Relaxed surfaces of Ti5Ga2C3 (R-3m)

Miller indices refer to the conventional cell with roughly a = 3.1 Å, c = 47.9 Å. A slab's termination, or an adsorbate's site, needn't be the most stable one. Unless it was free, the lattice is the bulk crystal's, which may come from another functional.

A (0001) slab with N added as an adsorbate (C9Ga6NTi15), relaxed in RPBE with the first 21 atoms held:
31
Lattice="0 5.3774 0 -4.657 2.6887 0 0 0 28.4996" pbc="T T F"
Ga 0 0 6.125
Ga -1.552 2.689 6.125
Ga -3.105 5.377 6.125
Ti -1.552 0.896 8.349
Ti -3.105 3.585 8.349
Ti 0 3.585 8.349
C -3.105 1.792 9.43
C 0 1.792 9.43
C -1.552 4.481 9.43
Ti 0 0 10.733
Ti -1.552 2.689 10.733
Ti -3.105 5.377 10.733
C -1.552 0.896 12.036
C -3.105 3.585 12.036
C 0 3.585 12.036
Ti -3.105 1.792 13.106
Ti 0 1.792 13.106
Ti -1.552 4.481 13.106
Ga 0 0 15.366
Ga -1.552 2.689 15.366
Ga -3.105 5.377 15.366
Ti -1.552 4.481 17.514
Ti -3.105 1.793 17.616
Ti 0 1.792 17.616
C -3.101 3.587 18.745
C -0.004 3.587 18.745
C -1.552 6.269 18.745
Ti -1.552 2.849 19.926
Ti -2.966 5.297 19.926
Ti -0.139 5.297 19.926
N -1.552 4.481 21.015

A (0001) slab with N added as an adsorbate (C9Ga6NTi15), relaxed in RPBE with the first 21 atoms held:
31
Lattice="0 5.3774 0 -4.657 2.6887 0 0 0 28.4996" pbc="T T F"
Ga 0 0 6.125
Ga -1.552 2.689 6.125
Ga -3.105 5.377 6.125
Ti -1.552 0.896 8.349
Ti -3.105 3.585 8.349
Ti 0 3.585 8.349
C -3.105 1.792 9.43
C 0 1.792 9.43
C -1.552 4.481 9.43
Ti 0 0 10.733
Ti -1.552 2.689 10.733
Ti -3.105 5.377 10.733
C -1.552 0.896 12.036
C -3.105 3.585 12.036
C 0 3.585 12.036
Ti -3.105 1.792 13.106
Ti 0 1.792 13.106
Ti -1.552 4.481 13.106
Ga 0 0 15.366
Ga -1.552 2.689 15.366
Ga -3.105 5.377 15.366
Ti -3.148 1.817 17.614
Ti -1.552 4.431 17.614
Ti -4.614 4.506 17.614
C -1.552 0.896 18.546
C -3.105 3.585 18.857
C 0 3.585 18.857
Ti -0.128 0.074 19.901
Ti -1.552 2.54 19.901
Ti -2.976 5.452 19.901
N -1.552 0.896 21.031
